Relaxed structures from a DFT study of Ta(NMe2)5 adsorbed on amorphous HfO2 with 6.7 OH per nm²

They can include metastable forms and reference structures, such as a clean host or a free molecule. Learned potentials proposed many of the starting structures, and made any amorphous part.

A slab (C10H44Hf28N5O63Ta), relaxed in r2SCAN+rVV10 with the first 49 atoms held:
151
Lattice="11.0452 0 0 -0.3012 10.8186 0 0 0 37" pbc="T T F"
H 3.936 6.808 5
O 4.146 7.473 5.655
H 0.503 1.544 6.021
H 2.618 3.776 6.006
O 1.034 0.885 6.479
O 1.971 3.436 6.627
H 6.892 8.544 6.691
O 1.544 9.102 6.869
O 9.528 8.735 7.066
Hf 3.057 7.979 7.209
H 4.377 10.627 7.22
O 2.018 6.307 7.3
O 4.565 9.685 7.311
O 6.901 8.257 7.61
Hf -0.088 9.996 7.559
O 10.165 4.413 7.75
Hf 2.333 1.742 7.914
O 4.261 1.958 7.916
Hf 1.026 4.792 7.981
H 6.879 6.044 7.958
O 9.872 0.572 8.287
O 6.962 5.309 8.578
O 7.571 2.533 8.751
Hf 8.725 8.243 8.782
O 1.72 0.124 8.932
Hf 5.617 9.168 9.042
O 1.548 3.061 9.13
Hf 8.717 4.309 9.109
O 3.958 7.954 9.117
Hf 5.618 2.347 9.356
O 9.403 6.454 9.389
O 10.53 9.066 9.431
O 5.564 0.263 9.567
Hf 8.797 1.012 9.78
O 7.66 9.826 9.836
O 0.983 5.385 9.872
O 5.046 4.194 9.951
O 6.887 7.56 9.973
O 9.74 2.813 10.215
Hf 6.206 5.764 10.69
O 1.466 8.172 10.661
Hf 0.733 10.249 10.7
Hf -0.152 6.857 10.828
Hf 0.517 3.438 10.92
O 7.726 4.499 10.956
O 4.279 2.079 11.061
O 6.846 1.814 11.203
Hf 3.387 7.977 11.179
O 5.192 9.052 11.168
O 9.967 0.183 11.261
O 1.004 1.495 11.36
O 4.179 6.14 11.353
O 10.281 5.051 11.603
O 2.783 10.187 11.577
Hf 5.155 0.309 11.651
Hf 4.037 3.948 11.798
O 9.415 8.108 11.818
Hf 7.383 8.694 11.752
O 2.058 4.093 12.139
O 6.78 6.883 12.452
O 6.705 10.467 12.488
Hf 7.439 3.168 12.593
O 5.792 4.364 12.603
O 0.437 9.913 12.734
O 0.42 6.852 12.938
Hf 10.755 1.067 12.995
O -0.056 3.156 13.176
O 8.83 1.768 13.316
O 3.007 8.093 13.269
O 4.474 0.07 13.562
O 3.83 2.744 13.59
Hf 10.27 5.15 13.591
O 8.298 4.728 13.848
Hf 10.155 8.62 13.761
Hf 2.251 10.084 13.752
O 7.894 8.738 13.886
O 6.471 1.92 13.992
Hf 1.89 3.323 14.049
H 5.595 5.155 14
O 1.514 1.224 14.089
Hf 7.83 0.191 14.158
O 3.23 5.163 14.292
Hf 7.498 6.66 14.354
Hf 1.931 6.81 14.423
O 9.564 10.528 14.387
O 9.529 6.845 14.625
O 0.783 4.97 14.85
Hf 4.717 1.579 14.929
O 5.766 5.605 14.882
O 0.983 8.638 14.872
O 3.344 0.048 15.687
O 6.441 0.149 15.738
O 2.926 3.051 15.944
H 6.336 3.361 16.114
Hf 4.154 4.957 16.105
O 5.396 3.179 16.22
H 5.904 10.143 16.179
H 2.647 0.22 16.326
O 2.873 6.658 16.284
O 7.183 7.328 16.283
H 2.495 2.774 16.758
H 7.891 7.765 16.758
H 6.125 6.603 17.032
H 3.453 9.114 17.108
H 2.984 7.086 17.177
H 1.405 4.514 17.346
O 5.368 6.038 17.415
H 5.077 8.487 17.413
H 7.226 4.754 17.79
C 4.15 8.806 17.894
N 3.316 4.623 18.34
C 1.856 4.858 18.288
H 2.804 2.534 18.446
H 7.052 3.093 18.406
H 1.616 5.916 18.372
H 4.363 9.704 18.494
H 4.531 2.906 18.617
C 7.201 4.145 18.692
N 3.609 7.729 18.717
H 1.653 8.544 18.688
C 3.53 3.261 18.855
H 1.334 4.325 19.091
H 8.191 4.198 19.172
Ta 4.796 6.1 19.384
C 2.422 8.211 19.404
N 6.159 4.588 19.599
H 8.168 8.001 19.75
H 7.894 6.25 19.836
H 3.394 3.207 19.943
H 6.338 9.54 19.938
H 1.985 7.434 20.031
N 6.164 7.429 20.056
H 2.642 9.076 20.052
C 7.586 7.208 20.242
C 5.846 8.763 20.538
H 4.773 8.939 20.53
H 6.299 2.753 20.628
H 2.066 5 20.643
C 6.299 3.833 20.835
N 3.9 5.877 21.187
H 7.252 4.059 21.339
H 7.858 7.239 21.309
H 5.485 4.047 21.523
C 2.624 5.283 21.527
H 6.203 8.886 21.571
H 2.009 5.989 22.104
H 2.752 4.39 22.157
H 5.529 6.692 22.26
C 4.519 6.33 22.429
H 3.925 7.132 22.892
H 4.565 5.507 23.157

A slab (C10H44Hf28N5O63Ta), relaxed in r2SCAN+rVV10 with the first 49 atoms held:
151
Lattice="11.0452 0 0 -0.3012 10.8186 0 0 0 37" pbc="T T F"
H 3.936 6.808 5
O 4.146 7.473 5.655
H 0.503 1.544 6.021
H 2.618 3.776 6.006
O 1.034 0.885 6.479
O 1.971 3.436 6.627
H 6.892 8.544 6.691
O 1.544 9.102 6.869
O 9.528 8.735 7.066
Hf 3.057 7.979 7.209
H 4.377 10.627 7.22
O 2.018 6.307 7.3
O 4.565 9.685 7.311
O 6.901 8.257 7.61
Hf -0.088 9.996 7.559
O 10.165 4.413 7.75
Hf 2.333 1.742 7.914
O 4.261 1.958 7.916
Hf 1.026 4.792 7.981
H 6.879 6.044 7.958
O 9.872 0.572 8.287
O 6.962 5.309 8.578
O 7.571 2.533 8.751
Hf 8.725 8.243 8.782
O 1.72 0.124 8.932
Hf 5.617 9.168 9.042
O 1.548 3.061 9.13
Hf 8.717 4.309 9.109
O 3.958 7.954 9.117
Hf 5.618 2.347 9.356
O 9.403 6.454 9.389
O 10.53 9.066 9.431
O 5.564 0.263 9.567
Hf 8.797 1.012 9.78
O 7.66 9.826 9.836
O 0.983 5.385 9.872
O 5.046 4.194 9.951
O 6.887 7.56 9.973
O 9.74 2.813 10.215
Hf 6.206 5.764 10.69
O 1.466 8.172 10.661
Hf 0.733 10.249 10.7
Hf -0.152 6.857 10.828
Hf 0.517 3.438 10.92
O 7.726 4.499 10.956
O 4.279 2.079 11.061
O 6.846 1.814 11.203
Hf 3.387 7.977 11.179
O 5.192 9.052 11.168
O 9.964 0.162 11.259
O 0.983 1.482 11.343
O 4.173 6.113 11.331
O 2.796 10.176 11.547
Hf 5.154 0.3 11.638
O 10.3 5.038 11.598
Hf 7.388 8.702 11.739
Hf 4.025 4 11.771
O 9.412 8.09 11.791
O 2.085 3.882 12.167
O 6.737 6.888 12.462
O 6.695 10.46 12.48
Hf 7.484 3.126 12.602
O 5.777 4.25 12.601
O 0.454 9.906 12.731
O 0.397 6.868 12.926
Hf 10.792 1.065 12.992
O 8.861 1.725 13.243
O -0.071 3.157 13.242
O 3.015 8.109 13.247
O 4.427 0.148 13.529
Hf 10.232 5.156 13.584
O 8.287 4.706 13.794
Hf 10.162 8.598 13.753
O 7.947 8.768 13.828
Hf 2.252 10.086 13.763
H 5.808 4.866 13.908
O 3.207 5.203 14.032
Hf 7.913 0.132 14.136
O 1.568 1.228 14.079
O 6.557 1.861 14.068
Hf 1.866 3.331 14.169
O 3.9 2.854 14.27
Hf 7.416 6.701 14.361
Hf 1.936 6.8 14.389
O 9.631 10.523 14.396
O 9.459 6.845 14.621
O 0.747 5.047 14.841
O 5.895 5.309 14.828
O 0.993 8.621 14.869
Hf 4.929 1.339 15.084
H 9.158 2.793 15.676
O 3.109 10.7 15.715
O 6.211 10.656 15.662
Hf 4.218 4.674 15.81
O 6.58 7.679 15.909
H 6.108 9.716 15.915
O 2.967 6.449 16.192
H 7.874 1.755 16.34
O 2.391 3.563 16.254
H 2.494 10.779 16.449
C 8.475 2.66 16.528
H 7.784 3.506 16.522
H 5.998 7.154 16.483
O 5.135 2.835 16.572
H 1.72 4.109 16.681
H 10.93 1.712 16.851
H 9.376 5.209 17.038
H 3.183 6.936 16.991
H 8.33 6.645 17.154
H 5.766 2.863 17.318
H 9.722 0.533 17.351
O 5.007 5.562 17.452
C 10.195 1.486 17.639
C 8.984 5.969 17.715
N 9.214 2.544 17.764
H 5.78 5.182 17.884
H 9.833 6.568 18.077
H 5.706 0.836 18.288
H 7.471 0.701 18.357
H 0.11 4.447 18.403
H 10.724 1.335 18.579
N 8.247 5.365 18.819
C 6.597 1.08 18.887
H 1.142 3.081 18.861
H 6.886 6.965 18.995
N 6.709 2.512 19.117
H 4.623 2.879 19.093
C 0.49 3.877 19.253
Ta 8.526 3.497 19.41
C 7.581 6.388 19.616
H 6.495 0.514 19.827
C 5.492 3.012 19.751
H 1.123 4.546 19.853
H 5.577 4.077 19.974
H 8.311 7.091 20.042
N 10.447 3.35 20.057
H 7.021 5.938 20.436
H 5.266 2.491 20.691
H 0.543 1.737 20.803
C -0.069 2.582 21.16
N 8.038 3.49 21.383
H 7.028 1.661 21.577
H 9.207 5.225 21.651
H 10.173 2.175 21.773
H 0.586 3.192 21.8
C 7.418 2.467 22.194
C 8.662 4.485 22.239
H 6.593 2.872 22.797
H 7.9 5.012 22.829
H 8.14 2.031 22.902
H 9.371 4.033 22.948

A slab (C10H44Hf28N5O63Ta), relaxed in r2SCAN+rVV10 with the first 49 atoms held:
151
Lattice="11.0452 0 0 -0.3012 10.8186 0 0 0 37" pbc="T T F"
H 3.936 6.808 5
O 4.146 7.473 5.655
H 0.503 1.544 6.021
H 2.618 3.776 6.006
O 1.034 0.885 6.479
O 1.971 3.436 6.627
H 6.892 8.544 6.691
O 1.544 9.102 6.869
O 9.528 8.735 7.066
Hf 3.057 7.979 7.209
H 4.377 10.627 7.22
O 2.018 6.307 7.3
O 4.565 9.685 7.311
O 6.901 8.257 7.61
Hf -0.088 9.996 7.559
O 10.165 4.413 7.75
Hf 2.333 1.742 7.914
O 4.261 1.958 7.916
Hf 1.026 4.792 7.981
H 6.879 6.044 7.958
O 9.872 0.572 8.287
O 6.962 5.309 8.578
O 7.571 2.533 8.751
Hf 8.725 8.243 8.782
O 1.72 0.124 8.932
Hf 5.617 9.168 9.042
O 1.548 3.061 9.13
Hf 8.717 4.309 9.109
O 3.958 7.954 9.117
Hf 5.618 2.347 9.356
O 9.403 6.454 9.389
O 10.53 9.066 9.431
O 5.564 0.263 9.567
Hf 8.797 1.012 9.78
O 7.66 9.826 9.836
O 0.983 5.385 9.872
O 5.046 4.194 9.951
O 6.887 7.56 9.973
O 9.74 2.813 10.215
Hf 6.206 5.764 10.69
O 1.466 8.172 10.661
Hf 0.733 10.249 10.7
Hf -0.152 6.857 10.828
Hf 0.517 3.438 10.92
O 7.726 4.499 10.956
O 4.279 2.079 11.061
O 6.846 1.814 11.203
Hf 3.387 7.977 11.179
O 5.192 9.052 11.168
O 9.963 0.161 11.262
O 0.99 1.482 11.345
O 4.178 6.116 11.344
O 2.79 10.177 11.545
Hf 5.154 0.3 11.642
O 10.292 5.042 11.598
Hf 7.395 8.705 11.735
Hf 4.04 3.979 11.808
O 9.42 8.093 11.794
O 2.081 3.929 12.145
O 6.755 6.893 12.464
O 6.702 10.461 12.476
Hf 7.484 3.136 12.602
O 5.798 4.295 12.626
O 0.459 9.904 12.735
O 0.403 6.865 12.923
Hf 10.788 1.058 12.987
O -0.071 3.156 13.209
O 3.023 8.11 13.245
O 8.87 1.736 13.258
O 4.442 0.115 13.526
Hf 10.229 5.157 13.582
O 8.285 4.712 13.818
Hf 10.172 8.605 13.755
O 7.959 8.773 13.823
Hf 2.27 10.091 13.76
H 5.788 4.952 13.939
O 3.215 5.198 14.044
Hf 7.911 0.144 14.129
O 1.559 1.223 14.079
O 6.571 1.874 14.051
O 3.88 2.849 14.088
Hf 1.854 3.308 14.116
Hf 7.436 6.717 14.357
Hf 1.944 6.794 14.362
O 9.631 10.526 14.399
O 9.472 6.849 14.625
O 0.747 5.04 14.829
O 5.86 5.393 14.87
O 1.004 8.605 14.877
Hf 4.937 1.388 15.08
O 3.107 10.745 15.717
O 6.249 10.733 15.705
Hf 4.208 4.551 15.769
O 6.654 7.769 15.906
H 6.145 9.791 15.947
O 2.339 3.552 16.22
O 2.983 6.469 16.204
H 2.758 0.082 16.407
O 5.049 2.85 16.43
H 1.654 4.179 16.486
H 6.053 7.263 16.459
H 8.263 5.709 16.801
H 7.167 4.308 16.881
H 2.704 6.897 17.017
H 8.858 4.176 17.412
C 7.971 4.829 17.397
O 4.897 5.264 17.693
H 4.602 6.181 17.735
H 5.648 3.004 17.92
H 7.004 1.227 18.269
H 6.976 7.66 18.484
H 5.533 8.678 18.48
H 4.72 1.064 18.703
N 7.595 5.239 18.736
H 7.925 2.659 18.774
H 9.074 6.745 18.767
N 5.826 2.852 18.945
C 7.058 2.043 18.999
H 3.756 2.499 19.095
H 2.891 5.979 19.096
C 6.214 8.098 19.122
C 4.69 1.981 19.302
H 2.177 4.372 19.286
C 8.73 5.893 19.369
H 9.584 5.205 19.463
Ta 5.799 5.088 19.694
C 2.694 5.187 19.817
H 6.691 8.818 19.802
N 5.488 7.078 19.868
H 7.176 1.612 19.994
H 3.788 8.328 20.062
H 4.738 1.712 20.357
N 3.92 4.726 20.442
H 8.469 6.261 20.362
H 1.993 5.583 20.566
C 4.482 7.74 20.682
H 8.258 3.507 20.783
H 2.897 3.062 21.27
H 3.905 7.02 21.257
H 4.956 8.446 21.379
N 6.66 4.688 21.458
C 3.576 3.875 21.566
C 7.823 3.863 21.712
H 4.468 3.431 22.005
H 7.57 2.992 22.335
H 8.591 4.433 22.253
H 3.054 4.452 22.345
H 5.322 5.91 22.532
C 6.234 5.337 22.685
H 7.013 6.023 23.05
H 6.047 4.602 23.48
